Relaxed crystal structures

YRu2Ga2B (P4/mmm), relaxed in r2SCAN:
{"group": "P4/mmm", "cell": {"a": 4.159, "c": 5.407}, "sites": [["Y", "1a", 0, 0, 0], ["Ru", "2e", 0, 0.5, 0.5], ["Ga", "2h", 0.5, 0.5, 0.2284], ["B", "1b", 0, 0, 0.5]]}

Ru2B3 (P63/mmc), relaxed in r2SCAN:
{"group": "P6_3/mmc", "cell": {"a": 2.907, "c": 12.769}, "sites": [["Ru", "4f", "1/3", "2/3", 0.14], ["B", "2d", "1/3", "2/3", 0.75], ["B", "4f", "1/3", "2/3", 0.9693]]}

Ru5B7 (P-6m2), relaxed in r2SCAN:
{"group": "P-6m2", "cell": {"a": 2.9, "c": 15.593}, "sites": [["Ru", "1c", "1/3", "2/3", 0], ["Ru", "2h", "1/3", "2/3", 0.1804], ["Ru", "2i", "2/3", "1/3", 0.4098], ["B", "2i", "2/3", "1/3", 0.0886], ["B", "2i", "2/3", "1/3", 0.2699], ["B", "2h", "1/3", "2/3", 0.3201], ["B", "1d", "1/3", "2/3", 0.5]]}

Ru3B5 (P-6m2), relaxed in r2SCAN:
{"group": "P-6m2", "cell": {"a": 2.914, "c": 9.983}, "sites": [["Ru", "1c", "1/3", "2/3", 0], ["Ru", "2i", "2/3", "1/3", 0.3595], ["B", "2i", "2/3", "1/3", 0.1421], ["B", "2h", "1/3", "2/3", 0.2205], ["B", "1d", "1/3", "2/3", 0.5]]}

Ru3B4 (P63/mmc), relaxed in r2SCAN:
{"group": "P6_3/mmc", "cell": {"a": 2.894, "c": 18.424}, "sites": [["Ru", "2c", "1/3", "2/3", 0.25], ["Ru", "4f", "1/3", "2/3", 0.0972], ["B", "4f", "1/3", "2/3", 0.6748], ["B", "4f", "1/3", "2/3", 0.9789]]}

Ru2B3 (R-3m), relaxed in r2SCAN:
{"group": "R-3m", "cell": {"a": 2.944, "c": 18.712}, "sites": [["Ru", "6c", 0, 0, 0.2614], ["B", "3a", 0, 0, 0], ["B", "6c", 0, 0, 0.1459]]}

Ru5B7 (P-6m2), relaxed in r2SCAN:
{"group": "P-6m2", "cell": {"a": 2.9, "c": 31.196}, "sites": [["Ru", "2h", "1/3", "2/3", 0.0451], ["Ru", "2h", "1/3", "2/3", 0.1354], ["Ru", "2i", "2/3", "1/3", 0.2502], ["Ru", "2i", "2/3", "1/3", 0.3404], ["Ru", "2h", "1/3", "2/3", 0.4549], ["B", "1e", "2/3", "1/3", 0], ["B", "2i", "2/3", "1/3", 0.0893], ["B", "2i", "2/3", "1/3", 0.1802], ["B", "2h", "1/3", "2/3", 0.2051], ["B", "2h", "1/3", "2/3", 0.295], ["B", "2h", "1/3", "2/3", 0.385], ["B", "2i", "2/3", "1/3", 0.4102], ["B", "1f", "2/3", "1/3", 0.5]]}
